Relaxed structures: Ca3Ti on amorphous HfSiO4

The learned potential PET-MAD made the oxide and the electrode by melting and quenching. DFT then relaxed the atoms toward forces of 0.1 eV/Å.

A periodic stack of oxide and electrode (Ca25Hf19O76Si19Ti8), relaxed in r2SCAN:
147
Lattice="10.5 0 0 0 10.5 0 0 0 26.2877" pbc="T T T"
O 6.729 1.862 0.599
O 7.651 7.157 0.571
O 1.189 0.633 0.702
Si 10.216 1.321 0.715
O 2.536 8.899 0.695
Hf 9.578 8.29 0.897
O 5.42 8.8 1.075
O 4.029 6.251 1.304
O 6.053 4.511 1.378
O 10.303 6.597 1.508
Si 6.75 8.083 1.591
O 7.805 9.354 1.729
O 8.774 4.442 1.873
Hf 5.968 0.393 2.037
O 3.482 3.681 2.023
Si 4.564 4.912 1.976
O 9.456 1.593 2.124
O 3.81 0.491 2.177
Hf 1.896 9.861 2.261
Hf 7.36 3.079 2.36
O 10.339 9.425 2.396
Si 9.793 5.471 2.541
O 5.547 2.218 3.046
O 6.713 7.347 3.031
Hf 3.628 2.131 3.226
Hf 8.651 0.082 3.36
O 0.477 4.732 3.372
O 2.429 8.365 3.469
O 4.787 5.22 3.582
O 9.093 6.359 3.757
O 6.57 10.253 3.813
O 1.803 0.702 3.909
Si 7.809 7.224 4.22
O 7.341 3.848 4.387
O 8.372 8.616 4.829
Si 4.164 5.494 5.016
Si 2.578 7.962 4.999
O 8.978 0.903 5.187
O 3.659 1.566 5.313
O 2.814 4.657 5.321
Hf 0.785 5.03 5.265
O 3.916 7.067 5.318
Si 2.449 0.462 5.382
O 7.141 6.376 5.439
O 1.287 7.114 5.538
Si 6.879 4.757 5.608
O 2.811 9.404 5.8
Ca 6.943 10.172 5.997
O 0.742 3.222 6.062
O 5.259 4.829 6.051
O 9.76 5.466 6.547
O 1.493 0.837 6.64
Ca 9.79 7.779 6.577
Hf 10.069 1.66 6.652
Ca 2.927 3.013 7.002
O 7.418 4.458 7.148
Si 9.015 4.781 7.888
O 9.298 3.072 7.961
Ca 5.921 6.115 8.345
Ca 1.966 9.945 8.442
Ca 7.027 2.546 8.766
Ca 8.791 9.829 9.55
Ca 10.459 2.872 10.03
Ca 9.164 6.253 10.6
Ca 5.199 9.496 10.688
Ca 3.656 2.683 10.806
Ca 2.44 6.383 10.915
Ca 1.062 10.2 12.186
Ca 5.848 5.362 12.634
Ca 7.83 1.837 12.714
Ti 1.11 3.991 13.225
Ca 8.081 8.504 13.503
Ti 9.04 4.953 13.802
Ti 0.45 6.618 13.883
Ca 4.015 2.118 14.486
Ca 3.558 8.639 14.484
Ti 2.738 5.286 14.663
Ti 0.379 8.81 15.45
Ca 0.328 1.524 15.563
Ti 0.343 4.603 15.802
Ti 9.274 6.826 16.084
Ca 7.456 3.364 16.153
Ti 1.522 6.781 16.451
Ca 5.615 6.491 16.623
Ca 7.99 9.839 17.066
O 7.714 7.442 17.384
Ca 2.896 3.946 17.916
Ca 1.373 9.448 18.596
Si 7.411 7.542 18.967
O 5.944 6.887 19.185
O 7.395 9.136 19.31
Ca 9.984 4.025 19.385
O 8.486 6.762 19.931
O 4.692 9.951 19.886
O 2.956 5.453 20.067
O 10.431 8.661 20.235
Hf 4.97 5.576 20.317
O 6.102 4.004 20.459
O 6.495 1.37 20.567
O 0.331 6.046 20.579
Si 9.789 7.284 20.742
O 8.589 2.92 20.753
O 2.207 9.767 20.792
Si 3.62 0.042 20.932
Hf 6.463 9.934 20.914
O 3.268 1.618 21.06
Si 6.96 2.812 21.093
O 1.274 3.783 21.075
Si 1.73 5.339 21.158
O 0.433 1.217 21.649
Hf 0.458 9.723 21.971
O 4.904 6.011 22.164
O 6.929 8.405 22.159
O 9.473 7.65 22.334
O 4.567 10.193 22.307
Hf 9.144 1.85 22.442
Hf 2.026 2.386 22.427
O 2.044 5.927 22.605
O 7.111 2.731 22.715
Si 8.024 7.877 23.201
O 3.32 3.555 23.278
O 1.454 8.555 23.28
O 10.418 2.999 23.588
O 2.61 0.747 23.728
Si 4.14 0.135 23.843
Hf 4.22 5.201 23.829
O 7.832 6.471 23.948
O 0.005 10.481 23.972
O 8.238 1.178 24.247
O 5.238 1.123 24.434
Hf 1.225 6.79 24.357
O 8.255 8.98 24.407
Si 9.061 10.352 24.665
O 5.706 4.156 24.789
O 3.875 9.363 24.802
Hf 6.662 2.384 24.898
Si 9.925 3.766 24.987
O 0.074 5.219 25.042
O 8.268 3.905 25.13
O 2.906 6.011 25.097
O 5.402 6.669 25.082
Hf 1.756 9.584 25.125
Hf 7.017 5.63 25.537
O 0.148 8.223 25.558
O 10.294 2.674 26.143
Hf 3.85 7.586 26.123
O 9.33 0.058 26.268

A periodic stack of oxide and electrode (Ca25Hf19O76Si19Ti8), relaxed in r2SCAN:
147
Lattice="10.5 0 0 0 10.5 0 0 0 25.2812" pbc="T T T"
O 2.412 10.488 -0.001
O 5.037 0.732 0.221
O 1.37 4.448 0.168
O 8.93 1.008 0.297
O 3.855 5.368 0.296
O 3.493 2.707 0.392
O 1.8 7.608 0.387
Si 2.84 4.214 0.736
O 7.455 8.768 0.816
Hf 5.66 9.376 0.926
Hf 1.205 9.399 1.117
O 9.856 3.151 1.49
Hf 8.579 7.313 1.493
Si 9.644 1.569 1.632
Hf 4.878 2.072 1.823
O 9.466 5.481 1.799
O 0.511 0.75 1.999
O 5.929 3.685 2.057
O 6.963 6.275 2.231
O 6.293 0.549 2.37
O 2.988 4.109 2.365
O 4.744 8.488 2.426
O 9.932 8.583 2.512
O 8.694 1.476 2.966
Si 6.515 4.917 2.974
O 2.515 9.618 3.082
O 3.695 1.647 3.36
Hf 9.802 4.284 3.374
Si 7.414 0.65 3.545
O 0.975 5.397 3.536
Si 2.045 4.229 3.662
Si 3.905 8.932 3.715
Hf 1.706 0.891 3.837
O 1.048 2.886 3.78
O 7.792 4.263 3.751
Si 9.622 9.028 4.08
O 8.067 9.718 4.08
O 5.389 5.191 4.159
O 4.803 9.938 4.629
O 0.202 10.139 4.615
O 6.726 1.365 4.827
O 3.525 7.726 4.754
O 2.97 4.269 4.974
O 9.51 7.702 4.967
Hf 4.534 1.275 5.425
Si 4.48 4.685 5.392
O 9.715 4.496 5.524
O 2.526 0.872 5.635
Ca 7.657 3.358 5.903
O 5.084 3.314 6.044
Si 3.862 7.494 6.338
Ca 6.831 9.656 6.26
O 4.309 5.888 6.492
Hf 9.523 6.336 6.49
O 5.174 8.23 6.942
Ca 1.012 9.954 6.933
O 5.205 0.69 7.152
O 2.618 7.999 7.266
Ca 0.561 3.52 7.547
Ca 6.377 6.582 8.064
Ca 5.101 2.663 8.444
Ti 1.169 7.067 8.397
Ca 4.277 9.662 8.595
Ti 9.427 8.171 8.863
Si 2.458 1.575 9.413
Ti 8.06 4.226 9.355
Ti 9.479 5.68 9.475
Ca 8.452 0.879 9.606
Ca 1.178 9.841 10.806
Ca 4.09 5.461 11.439
Ca 0.82 3.124 11.486
Ca 7.162 8.097 11.45
Ca 4.378 1.382 11.986
Ca 0.007 6.826 12.25
Ca 7.571 3.952 12.662
Ca 9.2 0.238 13.667
Ti 4.752 3.661 14.556
Ca 2.297 9.445 14.751
Ca 2.344 5.788 15.029
Ca 6.019 6.892 14.963
Ti 9.649 7.729 15.302
Ca 5.88 0.641 15.656
Ca 1.953 2.264 15.83
Ti 5.136 3.989 16.512
Ca 8.404 4.255 16.5
O 2.241 0.222 16.619
Ti 0.348 7.771 16.908
Si 1.076 10.426 17.738
O 0.339 1.546 17.797
Ca 3.948 7.841 18.035
Ca 7.937 8.137 18.37
O 4.533 3.572 18.655
O 9.932 3.939 18.724
O 7.898 5.648 18.736
O 10.12 6.757 18.795
Si 0.374 2.581 19.061
O 1.914 3.159 19.072
Hf 5.953 5.079 19.085
Si 9.382 5.4 19.318
O 1.759 10.396 19.339
Ca 6.152 1.772 19.453
Hf 0.772 8.328 19.556
O 9.508 9.424 19.618
Si 3.392 3.089 19.696
O 4.582 6.378 19.771
O 3.855 1.603 20.146
O 2.758 8.38 20.103
O 10.462 1.837 20.438
O 6.695 4.032 20.685
O 7.28 8.315 20.73
Hf 3.284 10.266 20.808
O 1.354 6.369 20.863
O 3.575 4.072 20.992
O 9.423 5.369 20.952
O 7.163 0.704 21.174
Hf 3.331 6.854 21.292
Hf 8.741 9.68 21.343
O 0.95 3.868 21.658
Si 0.389 5.35 21.721
O 4.662 8.508 21.69
Si 6.234 8.163 21.971
O 9.965 8.358 22.129
O 2.181 0.516 22.338
Hf 0.735 2.015 22.286
O 6.314 6.636 22.532
Si 6.478 0.517 22.635
Si 3.709 3.997 22.627
Hf 6.854 4.711 22.583
O 4.874 0.676 22.679
O 9.61 0.573 22.775
O 6.863 9.405 22.943
O 3.414 5.57 22.953
O 2.269 7.802 23.032
O 5.223 3.726 23.125
O 2.719 2.839 23.2
O 0.221 5.734 23.279
O 7.335 1.479 23.652
Hf 0.324 7.805 23.807
O 10.033 2.675 23.898
Si 8.941 1.431 24.012
O 8.161 4.47 23.994
Hf 3.497 1.146 24.183
Hf 3.364 7.025 24.605
O 4.764 8.326 24.811
O 9.415 6.803 25.035
O 10.408 9.328 24.996
Hf 9.874 4.721 25.119

A periodic stack of oxide and electrode (Ca25Hf19O76Si19Ti8), relaxed in r2SCAN:
147
Lattice="10.5 0 0 0 10.5 0 0 0 25.7298" pbc="T T T"
O 5.947 3.028 0.019
Hf 1.021 2.561 0.226
O 5.567 9.782 0.173
O 9.608 2.26 0.348
O 3.551 5.788 0.31
Hf 10.212 6.21 0.511
O 1.223 7.524 0.816
Si 2.132 8.833 0.917
O 8.025 9.937 1.081
O 5.855 7.285 1.354
Si 5.184 8.78 1.381
O 8.847 7.203 1.522
O 3.61 8.393 1.601
O 2.066 2.555 1.946
Hf 4.435 6.015 1.943
O 1.403 9.89 1.957
O 7.527 2.955 2.126
O 0.177 5.002 2.147
O 4.628 3.798 2.27
O 4.348 1.256 2.638
Hf 8.025 8.594 2.567
Si 3.46 2.588 2.677
O 5.9 9.297 2.743
Si 6.207 3.562 2.828
O 6.407 5.168 3.218
O 10.306 1.075 3.307
Si 0.492 10.114 3.275
O 3.226 6.28 3.496
O 9.792 9.023 3.472
Hf 8.527 1.844 3.649
Si 10.464 5.035 3.706
O 7.551 0.197 3.895
Hf 5.483 0.388 4.012
O 8.901 4.947 4.12
O 6.16 2.609 4.161
O 3.191 2.987 4.248
O 7.714 7.272 4.324
Si 7.467 5.679 4.439
O 0.678 6.375 4.413
O 0.652 3.788 4.551
O 4.069 9.622 4.615
O 1.379 9.883 4.639
Si 2.302 6.427 4.793
Si 2.113 3.611 5.262
Si 2.72 9.377 5.421
O 8.488 2.398 5.53
Ca 9.737 8.022 5.556
O 2.471 7.769 5.66
O 6.892 5.003 5.808
O 2.572 5.12 5.757
O 5.595 0.923 6.068
Hf 6.582 2.888 6.322
O 2.013 2.715 6.602
O 2.834 10.126 6.851
Hf 3.744 1.475 7.037
Ca 10.092 2.691 7.205
O 4.786 3.236 7.202
Ca 6.544 9.783 7.445
Ca 7.137 5.705 8.091
Ca 3.085 4.45 8.396
Ca 2.938 9.472 9.152
Ca 10.393 6.768 9.559
Ca 9.42 0.048 9.696
Ca 5.542 1.826 9.929
Ti 1.495 1.796 10.534
Ti 9.602 3.2 10.605
Ca 6.747 8.271 11.063
Ti 1.304 4.262 11.304
Ca 3.156 6.683 11.84
Ca 6.22 4.636 12.327
Ti 3.187 2.791 12.393
Ca 0.527 9.669 12.833
Ti 0.383 2.578 13.027
Ca 9.732 5.762 13.053
Ca 7.683 1.27 13.172
Ca 4.254 10.238 13.207
Ti 2.086 4.282 14.163
Ti 2.323 1.674 14.814
Ti 4.401 2.965 14.856
Ca 7.643 8.27 14.916
Ca 4.527 6.411 15.272
Ca 7.707 4.035 15.834
Ca 1.299 8.272 16.501
Ca 9.801 0.682 16.564
Ca 5.106 0.314 16.948
Ca 2.569 3.472 17.728
O 0.083 9.487 17.889
Si 1.152 6.556 18.933
O 1.596 4.937 19.046
O 10.005 6.389 19.162
Ca 5.486 6.547 19.247
O 6.087 10.11 19.446
Si 10.361 9.785 19.468
O 8.725 10.169 19.504
O 3.509 0.344 19.56
Ca 7.187 2.743 19.569
O 0.866 0.58 19.697
O 7.417 7.718 19.784
O 2.385 2.739 20.037
O 6.814 4.97 20.104
Si 7.468 9.31 20.089
Si 2.254 1.157 20.286
O 4.292 8.365 20.258
Si 4.662 9.938 20.293
O 9.059 3.706 20.548
Hf 8.646 5.837 20.468
O 1.818 6.822 20.605
O 0.071 8.789 20.707
Hf 2.022 4.668 21.018
O 3.932 5.265 20.961
O 5.697 2.663 21.274
O 8.075 1.585 21.59
O 7.239 9.5 21.7
O 4.797 0.015 21.788
Si 9.197 2.709 21.824
O 0.016 5.454 21.802
O 0.14 1.998 21.853
Hf 3.687 7.273 21.912
O 2.374 0.93 21.956
Hf 5.886 4.529 22.045
O 5.629 6.616 22.014
O 8.837 7.236 22.123
Hf 0.53 7.481 22.191
Hf 6.341 1.269 22.56
O 2.226 8.724 22.552
Si 1.429 2 22.807
O 2.043 3.498 22.783
Hf 6.959 7.85 22.86
O 2.352 6.129 22.979
O 9.117 3.349 23.343
Hf 9.039 5.432 23.441
O 4.699 8.462 23.362
Hf 3.45 9.996 23.548
O 4.591 4.215 23.688
O 4.615 1.343 23.936
O 10.315 6.842 24.216
O 1.289 1.432 24.288
Hf 2.735 4.851 24.486
O 7.472 8.7 24.531
O 7.366 0.861 24.554
Si 4.766 2.829 24.652
Hf 7.914 2.955 25.191
O 3.263 3.026 25.349
O 2.575 9.588 25.299
O 0.955 4.453 25.352
O 8.639 4.908 25.374
Si 7.178 9.996 25.437

A periodic stack of oxide and electrode (Ca25Hf19O76Si19Ti8), relaxed in r2SCAN:
147
Lattice="10.5 0 0 0 10.5 0 0 0 24.9882" pbc="T T T"
Hf 4.161 1.928 0.274
O 8.574 1.984 0.251
Si 10.159 1.894 0.472
O 9.123 6.319 0.459
O 3.228 10.356 0.579
O 0.074 0.341 0.655
O 5.946 1.973 1.046
O 1.458 4.931 0.992
O 6.641 7.209 1.034
O 7.494 4.13 1.183
Si 7.428 2.548 1.255
Hf 0.333 6.642 1.29
O 9.484 8.618 1.397
O 3.899 5.86 1.717
O 2.974 2.167 1.799
O 1.421 8.937 1.819
O 0.001 2.607 1.908
Si -0.001 9.771 1.861
Si 2.88 9.681 2.036
Hf 7.801 5.834 2.098
O 4.012 8.597 2.276
Hf 1.847 3.534 2.42
O 7.879 1.877 2.762
O 9.672 6.059 2.938
O 6.203 10.222 3.003
O 1.731 6.509 3.134
Si 3.318 5.985 3.24
O 10.303 10.453 3.312
O 2.739 0.134 3.364
O 7.033 7.312 3.579
Si 6.833 0.993 3.737
O 3.133 4.443 3.747
O 7.121 4.71 3.72
Hf 5.352 8.534 3.681
Hf 9.862 1.976 3.986
O 1.094 2.952 4.208
O 4.156 6.886 4.292
O 5.883 1.928 4.583
Hf 0.312 6.62 4.638
O 9.272 8.119 4.679
O 7.977 0.383 4.793
Si 3.181 0.171 4.941
O 9.042 3.502 5.047
Si 7.834 7.477 4.974
O 4.382 9.581 5.108
Si 7.729 4.476 5.166
Hf 0.034 9.579 5.442
O 3.444 1.625 5.641
O 10.365 1.124 5.663
O 8.151 6.044 5.684
O 6.881 8.632 5.694
O 1.512 5.504 5.764
Hf 2.367 3.619 5.85
O 2.033 10.007 5.906
Ca 2.93 7.805 6.143
Si 7.564 10.103 6.205
O 4.244 4.159 6.354
Hf 5.342 2.475 6.503
O 6.961 3.826 6.457
O 8.951 9.63 6.896
O 6.626 0.599 7.028
Ca 9.649 2.62 7.204
Ti 1.043 5.663 7.711
Ca 2.437 0.592 8.02
Ti 3.842 4.925 8.165
Ca 9.684 8.226 8.62
Ca 7.077 4.664 8.708
Ti 1.689 3.582 8.918
Ca 6.56 0.618 9.297
Ca 4.556 7.967 9.646
Ti 4.295 2.817 9.726
Ti 2.131 6.043 10.148
Ti 10.315 4.921 10.36
Ca 10.188 1.555 10.721
Ti 4.458 4.981 10.945
Ti 2.053 3.729 11.56
Ca 3.396 0.466 11.71
Ca 7.409 6.801 11.737
Ca 0.329 8.415 12.043
Ca 6.899 3.12 12.412
Ca 3.419 6.898 13.258
Ca 7.328 10.017 13.478
Ca 10.319 4.971 13.952
Ca 0.321 1.356 14.253
Ca 3.725 3.351 14.389
Ca 3.77 9.934 15.229
Ca 6.178 6.324 15.425
Ca 0.498 8.323 16.031
Si 3.4 7.153 16.256
Ca 7.182 2.212 16.537
O 9.613 8.006 17.782
Ca 0.99 1.61 17.892
Ca 9.154 5.813 17.872
Ca 3.052 4.737 18.109
O 7.946 9.891 18.603
Ca 3.47 8.877 18.759
O 0.025 10.352 18.842
O 6.335 1.448 18.852
Si 9.395 9.169 18.856
O 4.254 3.143 19.237
O 1.51 3.273 19.43
Si 6.843 0.04 19.57
O 2.409 0.554 19.64
O 5.583 9.466 19.68
Si 5.61 2.542 19.916
O 9.66 5.737 20.016
O 2.545 5.557 20.23
O 1.995 8.412 20.214
O 9.661 8.712 20.417
O 6.715 3.513 20.526
Hf 2.887 2.211 20.592
O 4.501 7.313 20.573
Hf 0.667 4.682 20.745
Hf 0.978 9.873 20.667
O 7.134 7.725 20.883
Si 5.689 8.37 20.947
O 7.342 0.342 21.06
O 4.865 1.657 21.102
Si 3.703 6.036 21.23
O 4.74 4.917 21.635
Hf 8.903 6.994 21.591
O 10.144 3.278 21.789
O 1.291 1.083 21.963
O 2.09 3.434 22.124
O 0.516 6.38 22.101
O 5.147 9.231 22.245
Hf 6.491 4.313 22.39
O 8.082 5.386 22.359
Si 0.797 2.51 22.605
O 3.003 6.471 22.687
Hf 6.35 0.694 22.769
O 1.905 8.872 22.824
Si 1.538 7.263 22.973
O 9.509 8.183 23.158
O 6.562 2.566 23.282
O 6.877 7.498 23.548
O 4.42 0.728 23.609
Hf 3.67 9.373 23.722
O 7.373 10.141 24.095
O 0.521 2.436 24.205
O 5.374 5.446 24.251
O 3.526 3.618 24.546
Si 5.844 6.944 24.625
O 1.559 6.989 24.582
O 4.403 7.765 24.609
Hf 8.283 8.448 24.604
Hf 3.29 5.52 24.846

A periodic stack of oxide and electrode (Ca25Hf19O76Si19Ti8), relaxed in r2SCAN:
147
Lattice="10.5 0 0 0 10.5 0 0 0 26.291" pbc="T T T"
Hf 8.46 6.477 0.115
O 0.148 2.65 0.207
O 1.895 9.693 0.201
O 4.628 8.14 0.488
O 6.808 5.254 0.936
Si 5.81 3.953 0.958
O 9.456 0.067 1.053
O 4.219 4.454 1.117
Hf 0.897 6.481 1.673
O 7.92 7.885 1.654
Si 2.013 9.7 1.825
O 6.03 9.947 1.845
Hf 10.303 1.822 1.909
O 9.438 5.776 1.856
O 3.067 6.383 2.018
Si 4.947 8.778 2.013
O 6.124 3.111 2.3
O 1.591 4.353 2.263
Hf 7.951 9.885 2.318
Si 3.149 4.778 2.376
O 0.998 8.513 2.352
O 3.48 9.366 2.415
O 1.519 0.633 2.478
O 8.286 1.63 2.652
Hf 7.516 6.348 3.111
O 5.497 7.677 3.125
Si 7.392 2.86 3.254
O 8.183 4.279 3.468
Hf 10.262 4.39 3.518
O 3.808 4.184 3.697
O 0.68 6.358 3.742
O 9.389 9.808 3.767
O 0.202 2.392 3.916
O 3.775 1.171 4.249
Hf 0.04 8.238 4.235
O 8.703 7.258 4.365
Hf 1.825 1.284 4.492
O 6.314 5.716 4.604
O 6.983 2.392 4.747
O 1.628 9.698 4.907
Hf 4.896 7.023 5.133
Ca 8.803 0.962 5.281
Si 3.58 3.983 5.321
Hf 5.318 1.23 5.371
O 2.216 3.124 5.564
O 4.832 3.16 5.936
O 3.593 5.523 5.855
O 0.575 0.92 6.323
Ca 6.836 4.265 6.35
O 3.666 8.129 6.343
O 10.359 8.692 6.331
Si 1.007 9.842 6.443
Ca 8.123 7.723 6.555
O 4.513 0.197 6.915
Ca 0.627 3.091 7.341
Si 3.735 9.36 7.393
Ca 2.464 6.476 7.597
O 2.109 9.633 7.622
Ca 6.35 0.052 8.535
O 4.461 8.912 8.779
Ti 5.837 7.351 8.869
Ca 8.377 4.918 9.755
Ca 4.523 4.608 10.121
Ca 9.028 8.387 10.086
Ca 4.069 9.131 11.144
Ca 0.277 1.471 11.294
Ca 1.12 5.216 11.326
Ca 6.881 2.197 11.429
Ti 6.371 6.833 11.652
Ti 8.57 6.245 12.965
Ca 7.622 9.709 13.05
Ti 4.141 6.307 13.238
Ca 0.801 8.404 13.33
Ca 3.474 2.605 13.424
Ti 6.396 4.714 13.434
Ti 8.977 3.611 13.53
Ti 6.376 7.115 14.377
Ca 0.229 1.2 15.188
Ca 0.996 5.059 15.18
Ca 4.137 9.394 15.237
Ca 6.66 2.008 15.436
Ti 8.093 5.256 15.422
Ca 8.552 8.573 16.427
Ca 4.992 5.417 16.642
Ca 2.866 2.297 17.604
Ca 9.104 2.963 17.808
O 9.011 7.54 18.398
Hf 7.558 6.046 18.818
Ca 5.877 0.211 18.856
O 0.451 9.389 18.948
O 5.544 5.696 19.011
O 8.659 4.513 19.523
Si 9.95 8.263 19.517
O 2.369 1.381 19.726
Hf 0.509 0.64 19.877
O 9.85 2.299 20.095
O 3.986 3.366 20.173
O 0.2 7.139 20.374
Hf 4.367 5.294 20.549
O 2.609 6.106 20.504
O 8.998 9.166 20.522
O 7.447 7.081 20.556
Si 9.573 3.797 20.678
O 6.385 9.573 20.707
Si 3.446 1.977 20.811
O 0.482 4.572 20.824
O 4.673 0.931 20.973
Si 1.111 6.047 21.116
Si 7.591 8.566 21.101
O 0.81 0.023 21.738
O 8.797 3.795 22.097
O 5.351 6.078 22.103
O 7.314 1.613 22.175
O 2.706 2.15 22.239
Hf 5.919 0.278 22.414
O 1.089 6.319 22.705
O 7.59 8.823 22.724
O 3.758 4.387 22.81
Si 7.663 2.987 22.973
O 6.386 3.962 23.208
Si 5.197 5.057 23.342
Si 1.128 10.246 23.285
Si 2.744 3.249 23.425
O 2.717 10.179 23.641
O 1.245 3.725 23.688
O 5.263 1.444 23.846
O 0.496 8.809 23.9
O 5.604 9.297 24.146
O 0.308 0.721 24.332
Si 7.145 8.691 24.3
O 8.406 2.707 24.372
Hf 0.925 6.874 24.558
Hf 10.175 3.433 24.824
O 4.932 5.569 24.84
O 2.878 7.607 24.823
O 3.359 2.825 24.86
O 7.306 7.243 24.951
O 9.731 5.382 25.131
O 8.182 9.676 25.061
Hf 3.714 9.512 25.195
Si 4.69 1.963 25.253
Hf 10.072 9.795 25.606
O 5.769 2.94 26.002
O 4.257 0.684 26.12
O 1.768 5.784 26.123
Hf 3.725 6.372 26.197
O 10.206 7.714 26.154

A periodic stack of oxide and electrode (Ca25Hf19O76Si19Ti8), relaxed in r2SCAN:
147
Lattice="10.5 0 0 0 10.5 0 0 0 24.8514" pbc="T T T"
O 5.475 3.681 0.246
Si 3.879 3.965 0.248
Si 6.733 6.595 0.16
O 7.568 5.168 0.251
O 3.484 8.111 0.39
Si 3.147 9.707 0.375
Si 7.071 3.625 0.532
O 7.602 7.885 0.514
O 3.401 5.489 0.612
O 0.239 6.338 0.896
O 4.319 0.055 1.045
O 6.985 0.136 1.011
Si 0.148 10.324 1.017
O 5.575 6.58 1.308
Si 3.977 6.833 1.318
O 1.777 9.992 1.267
O 3.289 3.041 1.443
O 9.826 9.103 1.599
O 10.23 3.667 1.659
O 7.536 3 1.925
Si 5.624 0.099 2.004
O 0.058 1.054 2.069
Hf 7.98 8.895 2.213
Hf 0.109 5.297 2.599
O 5.862 9.113 2.702
Hf 9.214 2.475 2.882
O 3.521 7.06 2.851
Si 3.128 3.406 2.996
O 5.451 1.193 3.139
O 1.882 4.492 3.167
O 8.233 7.288 3.345
O 8.218 0.084 3.55
Hf 1.636 0.401 3.487
O 2.893 2.029 3.779
O 4.233 4.274 3.783
O 9.41 4.292 3.914
O 3.42 9.841 3.879
Hf 4.716 8.233 4.305
O 0.236 1.634 4.55
O 0.684 6.396 4.549
Hf 2.812 5.775 4.639
O 0.864 9.512 4.561
O 8.064 2.351 4.747
Si 7.803 7.185 4.907
Si 7.843 0.729 4.987
Hf 4.462 1.049 4.971
O 4.852 6.229 5.167
O 7.534 5.611 5.267
O 6.578 8.173 5.257
Hf 5.774 4.452 5.365
O 3.017 7.645 5.404
O 6.412 0.43 5.644
Hf 8.886 3.982 5.84
O 9.078 7.675 5.802
Hf 2.253 9.376 5.947
O 4.953 2.708 5.974
Si 0.015 6.88 5.976
O 8.999 0.377 6.141
Si 10.421 1.261 6.111
O 2.546 5.035 6.398
O 10.179 2.723 6.817
O 9.994 5.506 6.782
O 0.848 7.901 6.91
O 0.883 0.344 7.059
Ca 5.987 9.433 7.236
Ca 4.058 6.335 7.497
Ca 1.126 4.254 7.93
Ca 9.841 9.317 7.984
Ca 5.809 2.788 8.091
Ca 8 5.84 8.564
Ca 2.508 0.787 8.66
Ca 2.055 7.609 10.553
Ca 6.817 8.774 10.688
Ca 8.885 2.292 11.042
Ca 5.329 5.318 11.314
Ca 5.071 1.333 11.644
Ti 1.871 0.123 11.749
Ti 10.11 9.721 11.693
Ca 1.866 3.434 11.79
Ca 9.342 6.37 12.271
Ti 4.061 9.101 13.186
Ti 1.398 8.854 13.604
Ti 0.275 0.88 13.726
Ca 7.898 10.255 13.889
Ti 2.875 0.798 14.009
Ca 2.758 5.963 14.482
Ca 5.977 3.362 14.739
Ti 5.057 0.041 15.231
Ca 9.956 4.113 15.234
Ca 6.203 7.205 15.23
Ti 3.195 9.072 15.733
Ca 10.124 8.214 16.305
Ca 2.704 2.314 16.774
Si 7.453 4.584 17.09
Ca 8.414 1.5 17.171
O 9.062 3.88 17.469
Ca 5.471 9.394 18.393
Ca 2.946 5.932 18.503
O 0.07 8.364 18.462
O 10.353 1.682 18.647
O 6.932 5.115 18.609
O 2.754 1.645 18.899
Hf 10.462 3.903 18.889
Ca 1.588 10.139 19.021
O 10.177 5.773 19.401
O 4.044 3.995 19.506
O 8.136 0.769 19.595
Si 0.005 7.338 19.685
Si 9.633 1.323 20.048
O 6.298 2.574 19.982
Si 3.107 2.737 20.007
Hf 5.961 4.519 20.158
O 1.601 7.246 20.219
O 1.728 3.577 20.513
O 5.724 0.055 20.554
Si 6.866 1.214 20.561
O 9.54 2.824 20.735
O 9.521 7.952 20.829
O 10.429 0.225 20.889
O 4.895 6.046 21.152
O 2.371 9.747 21.321
O 3.648 1.948 21.357
O 6.951 7.716 21.39
O 7.285 4.552 21.707
Hf 2.449 7.665 21.944
Hf 4.188 0.09 21.985
O 7.619 1.524 22.004
Si 8.427 8.03 22.031
Si 5.593 7.164 22.089
O 4.421 8.336 22.173
Hf 8.58 3.433 22.465
Hf 1.636 3.712 22.55
Hf 0.858 10.469 22.679
O 0.977 1.904 22.834
O 1.873 5.894 22.764
O 8.311 9.48 22.755
O 10.259 4.444 23.111
O 8.878 6.914 23.105
O 0.936 8.279 23.118
O 5.612 0.245 23.359
O 5.938 6.675 23.59
O 3.212 3.575 23.706
O 2.826 10.274 23.733
Hf 7.431 0.421 23.829
Hf 0.141 6.434 23.824
O 7.762 2.633 24.222
O 10.189 0.151 24.371
